Relaxed structures: C2/c Y2SiO5(20-1) on P212121 Ag2SiO3(011)

2 cells of Y2SiO5(20-1) on 2 of Ag2SiO3(011), with [112] along [100]; the film is strained by −3.0% and −4.7% in the plane and +2.5% along its normal. The learned potential PET-MAD placed the film on the substrate, for up to three pairs of terminations. DFT then relaxed up to 6 Å on each side of the interface, with the rest of the substrate held and the rest of the film rigid, and the same atoms of each slab alone.

The interface (Ag64O216Si56Y48), relaxed in r2SCAN+rVV10:
384
Lattice="-9.102 0 0 -4.551 -12.1664 0 0 0 57.6" pbc="T T F"
Ag -6.622 -1.535 6.558
Ag -2.071 -1.535 6.558
Ag -6.882 -5.935 6.77
Ag -2.331 -5.935 6.77
O -9.043 -5.898 7.228
O -4.492 -5.898 7.228
O -4.994 -0.228 7.2
O -0.443 -0.228 7.2
O -8.28 -2.561 7.5
O -3.729 -2.561 7.5
Ag -10.924 -10.86 7.815
Ag -6.373 -10.86 7.815
Si -8.919 -1.281 8.262
Si -4.368 -1.281 8.262
O -10.512 -7.611 8.48
O -5.961 -7.611 8.48
Ag -6.955 -3.906 8.601
Ag -2.404 -3.906 8.601
O -12.324 -9.507 8.669
O -7.773 -9.507 8.669
Si -9.424 -6.4 8.713
Si -4.873 -6.4 8.713
O -7.795 -0.523 9.2
O -3.244 -0.523 9.2
O -5.507 -1.834 9.33
O -0.956 -1.834 9.33
Si -11.667 -8.261 9.446
Si -7.116 -8.261 9.446
O -8.22 -7.037 9.627
O -3.669 -7.037 9.627
O -10.092 -5.222 9.651
O -5.541 -5.222 9.651
Ag -9.234 -10.443 10.017
Ag -4.683 -10.443 10.017
Si -6.669 -1.105 10.255
Si -2.118 -1.105 10.255
Ag -8.764 -3.747 10.717
Ag -4.213 -3.747 10.717
O -11.078 -8.646 10.893
O -6.527 -8.646 10.893
O -10.521 -12.016 11.01
O -5.97 -12.016 11.01
O -7.324 -2.177 11.244
O -2.773 -2.177 11.244
Ag -6.777 -5.661 11.543
Ag -2.226 -5.661 11.543
Ag -11.824 -10.623 12.073
Ag -7.273 -10.623 12.073
Ag -9.548 -7.766 12.076
Ag -4.997 -7.766 12.076
Ag -9.004 -0.685 12.452
Ag -4.453 -0.685 12.452
O -9.516 -4.149 12.922
O -4.965 -4.149 12.922
O -8.174 -6.45 13.175
O -3.623 -6.45 13.175
O -8.688 -9.64 13.338
O -4.137 -9.64 13.338
Ag -6.38 -2.626 13.418
Ag -1.829 -2.626 13.418
Si -8.871 -5.198 13.947
Si -4.32 -5.198 13.947
Ag -11.476 -8.018 14.229
Ag -6.925 -8.018 14.229
O -10.477 -11.378 14.291
O -5.926 -11.378 14.291
O -7.754 -1.147 14.284
O -3.203 -1.147 14.284
Si -9.333 -10.25 14.672
Si -4.782 -10.25 14.672
O -7.727 -4.458 14.88
O -3.176 -4.458 14.88
O -10.002 -5.789 14.993
O -5.451 -5.789 14.993
Si -11.609 -12.163 15.201
Si -7.058 -12.163 15.201
O -12.753 -11.035 15.582
O -8.202 -11.035 15.582
O -10.03 -9.1 15.589
O -5.479 -9.1 15.589
Ag -9.2 -2.229 15.644
Ag -4.649 -2.229 15.644
Si -6.595 -5.048 15.926
Si -2.044 -5.048 15.926
Ag -8.656 -7.62 16.455
Ag -4.105 -7.62 16.455
O -6.412 -0.606 16.535
O -1.861 -0.606 16.535
O -10.45 -3.796 16.698
O -5.899 -3.796 16.698
O -7.241 -6.098 16.951
O -2.69 -6.098 16.951
Ag -11.279 -9.562 17.421
Ag -6.728 -9.562 17.421
Ag -9.548 -11.79 17.8
Ag -4.997 -11.79 17.8
Ag -7.273 -2.481 17.797
Ag -2.722 -2.481 17.797
Ag -9.004 -4.71 18.177
Ag -4.453 -4.71 18.177
O -9.516 -8.173 18.646
O -4.965 -8.173 18.646
O -12.725 -10.475 18.899
O -8.174 -10.475 18.899
Ag -10.931 -6.651 19.142
Ag -6.38 -6.651 19.142
O -8.688 -1.499 19.062
O -4.137 -1.499 19.062
Si -8.871 -9.223 19.672
Si -4.32 -9.223 19.672
Ag -11.476 -12.042 19.954
Ag -6.925 -12.042 19.954
O -7.754 -5.172 20.008
O -3.203 -5.172 20.008
O -5.926 -3.236 20.015
O -1.375 -3.236 20.015
Si -9.333 -2.109 20.397
Si -4.782 -2.109 20.397
O -7.727 -8.482 20.604
O -3.176 -8.482 20.604
O -10.002 -9.814 20.718
O -5.451 -9.814 20.718
Si -7.058 -4.021 20.925
Si -2.507 -4.021 20.925
O -8.202 -2.893 21.306
O -3.651 -2.893 21.306
O -5.479 -0.958 21.313
O -0.928 -0.958 21.313
Ag -9.2 -6.254 21.368
Ag -4.649 -6.254 21.368
Si -11.146 -9.073 21.65
Si -6.595 -9.073 21.65
Ag -13.207 -11.645 22.179
Ag -8.656 -11.645 22.179
O -6.412 -4.631 22.26
O -1.861 -4.631 22.26
O -10.45 -7.821 22.423
O -5.899 -7.821 22.423
O -11.792 -10.123 22.675
O -7.241 -10.123 22.675
Ag -6.728 -1.42 23.145
Ag -2.177 -1.42 23.145
Ag -7.273 -6.505 23.522
Ag -2.722 -6.505 23.522
Ag -9.548 -3.649 23.524
Ag -4.997 -3.649 23.524
Ag -4.517 -8.7 23.916
Ag -9.038 -8.815 23.965
O -9.467 -12.137 24.534
Ag -6.211 -11.007 24.489
O -4.364 -5.646 24.549
O -3.602 -2.257 24.58
O -8.721 -5.492 24.657
O -8.17 -2.277 24.667
Ag -11.369 -11.08 24.85
O -13.501 -11.969 25.379
O -10.551 -7.275 25.462
Ag -2.449 -3.936 25.467
Si -4.256 -1.068 25.508
O -7.686 -9.314 25.729
O -12.463 -9.205 25.703
O -6.007 -7.312 25.746
Ag -6.931 -3.865 25.657
Si -9.431 -6.134 25.937
Si -8.719 -1.317 25.872
Si -4.883 -6.144 25.981
Si -11.694 -7.994 26.438
O -3.038 -0.372 26.404
O -1.01 -1.968 26.46
Si -7.154 -8.082 26.644
O -5.276 -1.787 26.561
Ag -9.516 -10.227 26.662
O -10.19 -5.032 26.84
O -5.438 -4.898 26.843
O -8.332 -6.943 26.866
O -3.665 -6.82 26.861
Ag -5.117 -10.286 27.086
O -7.754 -1.502 27.208
Si -2.017 -1.136 27.485
O -10.884 -8.479 27.732
Si -6.221 -1.249 27.809
O -10.502 -11.842 28.013
O -6.555 -8.522 28.07
Ag -3.202 -4.563 28.076
Ag -8.748 -3.543 28.093
O -1.153 -0.056 28.321
O -2.841 -2.186 28.371
Ag -8.265 -11.305 28.753
Ag -12.068 -10.004 28.827
Ag -9.982 -6.858 28.754
Ag -6.353 -5.116 28.785
O -6.077 -2.17 29.151
O -9.43 -5.004 29.685
O -9.924 -9.909 29.975
O -4.316 -4.708 30.181
Y -6.439 -8.524 30.325
Y -3.963 -2.375 30.296
O -6.927 -10.63 30.366
Y -5.085 -11.756 30.488
O -7.247 -6.332 30.505
O -4.415 -9.549 30.648
O -11.909 -11.824 30.774
Si -10.413 -11.2 30.817
Si -8.461 -5.339 30.947
O -9.094 -1.745 30.948
O -4.904 -0.358 30.931
O -11.629 -7.703 30.96
Y -2.422 -5.484 31.02
O -2.093 -3.41 31.054
O -2.363 -0.993 31.399
Y -6.99 -1.837 31.469
O -5.021 -7.316 31.638
Si -3.816 -8.399 31.675
O -7.693 -4.12 31.723
Y -9.665 -8.331 31.782
Si -1.325 -2.196 31.752
O -9.464 -6.03 32.021
Y -5.551 -5.177 32.017
O -7.607 -8.898 32.231
O -5.163 -2.922 32.174
Y -7.818 -11.32 32.257
O -10.081 -10.555 32.295
O -5.657 -11.397 32.95
O -3.476 -5.361 32.996
O -3.391 -8.887 33.153
O -1.038 -2.555 33.286
O -7.355 -1.979 33.741
O -9.715 -8.193 33.937
Y -8.542 -3.994 34.012
Y -10.829 -10.181 34.255
O -6.25 -4.589 34.278
O -8.458 -10.656 34.426
Y -7.575 -8.58 34.433
Y -5.305 -2.515 34.378
Si -5.258 -11.22 34.491
Si -3.007 -5.123 34.52
O -3.535 -1.06 34.464
O -5.84 -7.15 34.564
O -10.515 -4.891 34.729
O -12.771 -11.044 34.803
O -8.11 -6.073 35.054
O -5.787 -0.076 35.084
O -5.922 -9.904 35.186
O -3.693 -3.828 35.218
Si -8.744 -11.991 35.301
Y -4.217 -8.456 35.305
Si -6.513 -5.864 35.29
Y -1.939 -2.387 35.339
O -3.255 -6.406 35.505
O -0.979 -0.322 35.505
Y -10.045 -6.996 35.763
Y -7.77 -0.912 35.763
O -11.223 -8.978 35.949
O -8.947 -2.895 35.949
O -8.382 -8.304 36.621
O -6.107 -2.221 36.621
O -8.34 -11.809 36.829
O -6.064 -5.726 36.829
O -4.381 -8.108 37.509
O -2.106 -2.025 37.509
Y -6.233 -11.926 37.689
Y -3.957 -5.843 37.689
O -10.941 -6.95 37.956
O -8.665 -0.867 37.956
Y -11.588 -9.118 38.135
Si -8.172 -8.733 38.147
Y -9.312 -3.035 38.135
Si -5.897 -2.65 38.147
O -11.268 -11.355 38.181
O -8.992 -5.272 38.181
O -7.114 -9.945 38.372
O -4.839 -3.862 38.372
O -4.567 -10.667 38.706
O -2.292 -4.583 38.706
Si -12.608 -11.876 38.933
Y -9.189 -11.49 38.947
O -9.511 -9.254 38.902
Si -10.332 -5.792 38.933
Y -6.913 -5.407 38.947
O -7.235 -3.171 38.902
O -7.563 -7.577 39.124
O -5.287 -1.494 39.124
Y -5.445 -8.684 39.388
Y -3.17 -2.6 39.388
O -5.019 -6.418 39.572
O -2.744 -0.334 39.572
O -3.341 -8.805 40.251
O -1.066 -2.722 40.251
O -10.125 -6.223 40.46
O -7.849 -0.14 40.46
O -9.559 -11.637 41.132
O -7.283 -5.554 41.132
Y -8.459 -7.535 41.314
Y -6.183 -1.452 41.314
O -6.144 -8.121 41.576
O -3.868 -2.037 41.576
Y -7.482 -12.153 41.755
O -5.775 -10.682 41.805
Si -12.003 -8.629 41.777
Y -5.206 -6.07 41.755
O -3.499 -4.599 41.805
Si -9.727 -2.546 41.777
O -10.408 -8.463 41.99
O -8.132 -2.379 41.99
O -8.03 -9.57 42.335
O -5.755 -3.487 42.335
O -3.559 -7.346 42.527
O -1.283 -1.262 42.527
Y -13.23 -11.959 42.577
Si -6.436 -9.4 42.552
Y -10.955 -5.876 42.577
Si -4.16 -3.316 42.552
O -12.292 -9.907 42.757
O -10.016 -3.823 42.757
Y -9.98 -10.497 43.015
Y -7.705 -4.413 43.015
O -8.882 -6.396 43.201
O -6.607 -0.313 43.201
O -8.317 -11.805 43.872
O -6.041 -5.722 43.872
O -5.999 -9.227 44.081
O -3.724 -3.143 44.081
O -13.418 -11.61 44.76
O -11.142 -5.526 44.76
Y -3.892 -9.344 44.941
Y -1.616 -3.261 44.941
O -10.875 -10.451 45.208
O -8.6 -4.367 45.208
O -8.927 -8.773 45.433
Y -9.247 -6.536 45.386
Si -5.832 -6.151 45.399
O -6.651 -2.69 45.433
Y -6.972 -0.453 45.386
Si -3.556 -0.068 45.399
O -4.773 -7.363 45.624
O -2.498 -1.28 45.624
O -11.3 -8.073 45.883
O -9.025 -1.99 45.883
Y -6.862 -8.918 46.136
O -7.184 -6.712 46.075
Y -4.587 -2.835 46.136
O -4.909 -0.629 46.075
Si -10.261 -9.286 46.191
Si -7.986 -3.203 46.191
O -7.491 -11.11 46.446
O -5.215 -5.027 46.446
Y -3.095 -6.167 46.692
Y -0.82 -0.084 46.692
O -4.961 -9.941 46.802
O -2.686 -3.858 46.802
O -12.341 -12.162 47.462
O -10.065 -6.079 47.462
O -10.006 -9.575 47.746
O -7.731 -3.492 47.746
O -7.072 -8.944 48.369
O -4.797 -2.861 48.369
O -3.413 -7.726 48.486
O -1.137 -1.643 48.486
Y -8.277 -10.857 48.736
Y -6.002 -4.774 48.736
Y -4.937 -9.417 48.829
Y -2.661 -3.333 48.829
Si -11.727 -11.888 48.918
Si -9.452 -5.805 48.918
O -10.105 -11.971 48.953
O -7.83 -5.888 48.953
O -6.047 -11.384 49.327
O -3.771 -5.301 49.327
O -12.281 -10.514 49.567
O -10.006 -4.431 49.567
Si -3.889 -6.856 49.836
Si -1.614 -0.773 49.836
Y -10.816 -8.868 49.851
O -5.508 -7.159 49.911
O -9.717 -7.027 49.943
Y -8.54 -2.785 49.851
O -3.233 -1.076 49.911
O -7.441 -0.944 49.943
Y -7.639 -7.791 50.085
Y -5.364 -1.708 50.085
O -8.82 -9.594 50.423
O -6.544 -3.51 50.423
O -3.126 -7.583 51.019
O -0.851 -1.5 51.019

The interface (Ag64O216Si56Y48), relaxed in r2SCAN+rVV10:
384
Lattice="-9.102 0 0 -4.551 -12.1664 0 0 0 57.6" pbc="T T F"
Ag -6.573 -1.384 6.526
Ag -2.022 -1.384 6.526
Ag -9.779 -3.942 6.713
Ag -5.228 -3.942 6.713
O -4.926 -0.116 7.153
O -0.375 -0.116 7.153
O -8.221 -2.433 7.386
O -3.67 -2.433 7.386
O -8.736 -5.638 7.595
O -4.185 -5.638 7.595
Ag -10.848 -10.751 7.758
Ag -6.297 -10.751 7.758
Si -8.881 -1.184 8.223
Si -4.33 -1.184 8.223
O -10.513 -7.44 8.507
O -5.962 -7.44 8.507
O -12.264 -9.444 8.594
O -7.713 -9.444 8.594
Ag -7.147 -4.273 8.613
Ag -2.596 -4.273 8.613
Si -9.381 -6.336 8.888
Si -4.83 -6.336 8.888
O -5.479 -1.794 9.235
O -0.928 -1.794 9.235
O -7.749 -0.482 9.171
O -3.198 -0.482 9.171
Si -11.613 -8.226 9.427
Si -7.062 -8.226 9.427
O -8.235 -7.112 9.789
O -3.684 -7.112 9.789
O -10.045 -5.196 9.884
O -5.494 -5.196 9.884
Ag -9.193 -10.349 9.994
Ag -4.641 -10.349 9.994
Si -6.614 -1.08 10.215
Si -2.063 -1.08 10.215
O -10.966 -8.739 10.823
O -6.415 -8.739 10.823
Ag -8.735 -3.662 10.767
Ag -4.184 -3.662 10.767
O -10.473 -12 10.989
O -5.922 -12 10.989
O -7.255 -2.155 11.206
O -2.704 -2.155 11.206
Ag -6.797 -5.659 11.623
Ag -2.245 -5.659 11.623
Ag -11.824 -10.623 12.086
Ag -7.273 -10.623 12.086
Ag -9.548 -7.766 12.089
Ag -4.997 -7.766 12.089
Ag -9.004 -0.685 12.466
Ag -4.453 -0.685 12.466
O -9.516 -4.149 12.935
O -4.965 -4.149 12.935
O -8.174 -6.45 13.188
O -3.623 -6.45 13.188
O -8.688 -9.64 13.351
O -4.137 -9.64 13.351
Ag -6.38 -2.626 13.431
Ag -1.829 -2.626 13.431
Si -8.871 -5.198 13.961
Si -4.32 -5.198 13.961
Ag -11.476 -8.018 14.243
Ag -6.925 -8.018 14.243
O -10.477 -11.378 14.304
O -5.926 -11.378 14.304
O -7.754 -1.147 14.297
O -3.203 -1.147 14.297
Si -9.333 -10.25 14.686
Si -4.782 -10.25 14.686
O -7.727 -4.458 14.893
O -3.176 -4.458 14.893
O -10.002 -5.789 15.007
O -5.451 -5.789 15.007
Si -11.609 -12.163 15.214
Si -7.058 -12.163 15.214
O -12.753 -11.035 15.595
O -8.202 -11.035 15.595
O -10.03 -9.1 15.602
O -5.479 -9.1 15.602
Ag -9.2 -2.229 15.657
Ag -4.649 -2.229 15.657
Si -6.595 -5.048 15.939
Si -2.044 -5.048 15.939
Ag -8.656 -7.62 16.468
Ag -4.105 -7.62 16.468
O -6.412 -0.606 16.549
O -1.861 -0.606 16.549
O -10.45 -3.796 16.712
O -5.899 -3.796 16.712
O -7.241 -6.098 16.964
O -2.69 -6.098 16.964
Ag -11.279 -9.562 17.434
Ag -6.728 -9.562 17.434
Ag -9.548 -11.79 17.813
Ag -4.997 -11.79 17.813
Ag -7.273 -2.481 17.811
Ag -2.722 -2.481 17.811
Ag -9.004 -4.71 18.19
Ag -4.453 -4.71 18.19
O -9.516 -8.173 18.659
O -4.965 -8.173 18.659
O -12.725 -10.475 18.912
O -8.174 -10.475 18.912
O -8.688 -1.499 19.075
O -4.137 -1.499 19.075
Ag -10.931 -6.651 19.156
Ag -6.38 -6.651 19.156
Si -8.871 -9.223 19.685
Si -4.32 -9.223 19.685
Ag -11.476 -12.042 19.967
Ag -6.925 -12.042 19.967
O -7.754 -5.172 20.022
O -3.203 -5.172 20.022
O -5.926 -3.236 20.028
O -1.375 -3.236 20.028
Si -9.333 -2.109 20.41
Si -4.782 -2.109 20.41
O -7.727 -8.482 20.617
O -3.176 -8.482 20.617
O -10.002 -9.814 20.731
O -5.451 -9.814 20.731
Si -7.058 -4.021 20.938
Si -2.507 -4.021 20.938
O -8.202 -2.893 21.32
O -3.651 -2.893 21.32
O -5.479 -0.958 21.327
O -0.928 -0.958 21.327
Ag -9.2 -6.254 21.381
Ag -4.649 -6.254 21.381
Si -11.146 -9.073 21.663
Si -6.595 -9.073 21.663
Ag -13.207 -11.645 22.193
Ag -8.656 -11.645 22.193
O -6.412 -4.631 22.273
O -1.861 -4.631 22.273
O -10.45 -7.821 22.436
O -5.899 -7.821 22.436
O -11.792 -10.123 22.689
O -7.241 -10.123 22.689
Ag -6.728 -1.42 23.158
Ag -2.177 -1.42 23.158
Ag -7.273 -6.505 23.535
Ag -2.722 -6.505 23.535
Ag -9.548 -3.649 23.538
Ag -4.997 -3.649 23.538
Ag -9.007 -8.648 24.099
Ag -4.442 -8.552 24.21
O -5.207 -12.052 24.264
O -9.779 -11.957 24.295
O -3.768 -2.132 24.513
O -8.378 -2.202 24.611
O -4.019 -5.429 24.733
O -9.153 -6.259 24.758
Ag -6.468 -10.389 24.888
Ag -11.246 -10.213 24.949
Si -4.495 -0.868 25.223
Si -9.071 -0.894 25.29
Ag -2.407 -3.678 25.516
Ag -6.989 -3.6 25.598
O -5.882 -6.968 25.779
O -7.574 -8.89 26.094
Si -4.801 -5.753 26.105
O -7.881 -0.11 26.102
O -3.321 -0.102 26.109
Si -9.415 -6.138 26.339
O -5.588 -1.484 26.294
O -3.347 -8.91 26.483
O -1.023 -1.375 26.459
O -9.967 -4.681 26.764
O -5.484 -4.48 26.773
Ag -9.133 -10.129 26.879
Si -6.9 -7.631 26.899
O -10.433 -7.317 26.924
Si -6.71 -0.638 27.106
O -8.066 -6.518 27.236
O -3.763 -6.353 27.233
Si -2.316 -0.735 27.248
Ag -5.067 -10.079 27.264
Si -11.944 -7.685 27.444
O -10.558 -11.502 27.723
Ag -8.725 -3.313 27.815
Ag -3.268 -4.135 28.137
O -3.012 -1.911 28.07
O -6.433 -11.656 28.21
O -6.13 -8.023 28.247
O -7.331 -1.603 28.273
Ag -11.896 -10.344 28.948
Ag -9.108 -8.256 28.906
O -11.979 -8.007 29.049
Ag -4.564 -0.855 28.994
Ag -9.055 -0.322 29.002
O -8.828 -10.442 29.651
O -10.883 -4.901 29.756
O -4.656 -10.224 30.194
Y -5.038 -7.919 30.221
O -6.923 -4.165 30.327
Y -6.723 -10.992 30.496
Y -7.176 -2.059 30.535
O -5.85 -0.158 30.692
O -9.283 -2.866 30.776
O -6.926 -8.951 30.916
Y -8.839 -4.998 30.94
Si -9.65 -10.876 30.959
O -9.027 -7.288 31.039
O -3.907 -6.011 30.986
Si -2.759 -4.837 31.021
O -2.088 -0.999 31.028
O -6.548 -6.642 31.513
O -3.574 -3.553 31.609
O -8.623 -0.647 31.566
O -10.655 -9.817 31.663
Y -11.159 -7.528 31.736
Si -0.787 -1.685 31.718
Si -7.636 -7.804 31.778
Y -4.086 -1.375 31.944
Y -5.689 -4.724 32.034
O -8.548 -11.249 32.106
Y -12.769 -10.725 32.137
O -3.946 -8.502 32.259
O -10.862 -5.266 32.266
O -6.008 -2.444 32.328
O -5.67 -11.011 32.972
O -7.857 -4.816 33.018
O -1.119 -2.223 33.198
O -7.974 -8.282 33.265
O -10.763 -7.822 33.842
Y -9.546 -9.786 34.007
Y -2.671 -3.747 34.013
O -3.882 -1.751 33.967
O -11.894 -10.355 34.291
O -5.013 -4.278 34.277
Si -6.045 -10.868 34.522
Y -3.744 -8.273 34.503
Y -6.008 -2.237 34.538
O -5.455 -6.84 34.577
Si -8.278 -4.759 34.567
O -7.722 -0.78 34.577
O -7.624 -10.623 34.831
O -9.861 -4.514 34.855
O -10.018 -11.845 35.023
O -3.179 -5.772 35.063
Si -11.615 -11.641 35.282
O -5.336 -9.6 35.262
Y -7.081 -8.147 35.346
Si -4.777 -5.552 35.289
Y -9.365 -2.059 35.346
O -7.589 -3.519 35.363
O -5.759 -12.155 35.499
O -8.034 -6.072 35.499
Y -10.346 -6.662 35.757
Y -3.519 -0.579 35.757
O -9.168 -8.645 35.943
O -2.342 -2.561 35.943
O -12.009 -7.97 36.615
O -5.183 -1.887 36.615
O -12.051 -11.475 36.823
O -5.225 -5.392 36.823
O -6.908 -7.775 37.503
O -9.184 -1.691 37.503
Y -5.056 -11.592 37.683
Y -7.332 -5.509 37.683
O -9.45 -6.616 37.95
O -2.624 -0.533 37.95
Y -8.803 -8.784 38.129
Si -12.219 -8.399 38.141
Y -1.977 -2.701 38.129
Si -5.392 -2.316 38.141
O -9.123 -11.021 38.176
O -2.297 -4.938 38.176
O -4.175 -9.611 38.366
O -6.45 -3.528 38.366
O -6.722 -10.333 38.7
O -8.998 -4.25 38.7
Si -7.783 -11.542 38.928
Y -11.202 -11.157 38.941
O -10.88 -8.92 38.896
Si -10.059 -5.458 38.928
Y -4.376 -5.073 38.941
O -4.054 -2.837 38.896
O -3.726 -7.243 39.118
O -6.002 -1.16 39.118
Y -5.844 -8.35 39.382
Y -8.119 -2.266 39.382
O -6.27 -6.084 39.566
O -8.545 0 39.566
O -7.948 -8.471 40.245
O -1.121 -2.388 40.245
O -7.991 -11.973 40.454
O -10.266 -5.89 40.454
O -10.832 -11.303 41.126
O -4.006 -5.22 41.126
Y -2.83 -7.202 41.308
Y -5.106 -1.118 41.308
O -5.146 -7.787 41.57
O -7.421 -1.703 41.57
Y -12.909 -11.819 41.749
Y -6.083 -5.736 41.749
O -5.514 -10.348 41.799
Si -8.388 -8.295 41.771
O -7.79 -4.265 41.799
Si -1.562 -2.212 41.771
O -9.983 -8.129 41.984
O -3.157 -2.045 41.984
O -12.361 -9.236 42.329
O -5.534 -3.153 42.329
Si -4.853 -9.066 42.547
O -7.73 -7.012 42.521
Si -7.129 -2.982 42.547
O -0.904 -0.928 42.521
Y -7.161 -11.625 42.571
Y -9.436 -5.542 42.571
O -8.099 -9.573 42.751
O -10.375 -3.49 42.751
Y -10.411 -10.163 43.009
Y -3.584 -4.08 43.009
O -9.233 -12.146 43.195
O -2.407 -6.062 43.195
O -12.074 -11.471 43.866
O -5.248 -5.388 43.866
O -5.29 -8.893 44.075
O -7.565 -2.809 44.075
O -6.973 -11.276 44.755
O -9.249 -5.192 44.755
Y -7.397 -9.01 44.935
Y -9.673 -2.927 44.935
O -9.516 -10.117 45.202
O -2.689 -4.034 45.202
Si -12.284 -11.9 45.393
O -11.464 -8.439 45.427
Y -11.144 -6.202 45.38
Si -5.457 -5.817 45.393
O -4.638 -2.356 45.427
Y -4.317 -0.119 45.38
O -6.516 -7.029 45.618
O -8.791 -0.946 45.618
O -9.091 -7.739 45.877
O -2.264 -1.656 45.877
Y -4.427 -8.584 46.13
O -4.105 -6.378 46.069
Y -6.702 -2.501 46.13
O -6.38 -0.295 46.069
Si -10.13 -8.952 46.185
Si -3.304 -2.869 46.185
O -12.9 -10.776 46.44
O -6.074 -4.693 46.44
Y -5.918 -11.916 46.686
Y -8.194 -5.833 46.686
O -6.328 -9.608 46.796
O -8.603 -3.524 46.796
O -8.05 -11.829 47.456
O -10.326 -5.745 47.456
O -10.385 -9.241 47.74
O -3.558 -3.158 47.74
O -4.217 -8.61 48.364
O -6.492 -2.527 48.364
O -7.876 -7.392 48.48
O -1.05 -1.309 48.48
Y -12.114 -10.523 48.73
Y -5.287 -4.44 48.73
Y -6.352 -9.083 48.823
Y -8.628 -2.999 48.823
O -10.286 -11.637 48.948
Si -8.664 -11.554 48.912
O -3.459 -5.554 48.948
Si -10.939 -5.471 48.912
O -5.242 -11.05 49.321
O -7.518 -4.967 49.321
O -8.11 -10.181 49.561
O -10.385 -4.097 49.561
Y -9.575 -8.534 49.845
Si -7.4 -6.522 49.83
Y -2.749 -2.451 49.845
Si -0.574 -0.439 49.83
O -5.781 -6.825 49.905
O -10.674 -6.693 49.937
O -8.056 -0.742 49.905
O -3.848 -0.61 49.937
Y -3.65 -7.457 50.079
Y -5.925 -1.374 50.079
O -11.571 -9.26 50.417
O -4.745 -3.176 50.417
O -8.163 -7.249 51.013
O -1.336 -1.166 51.013
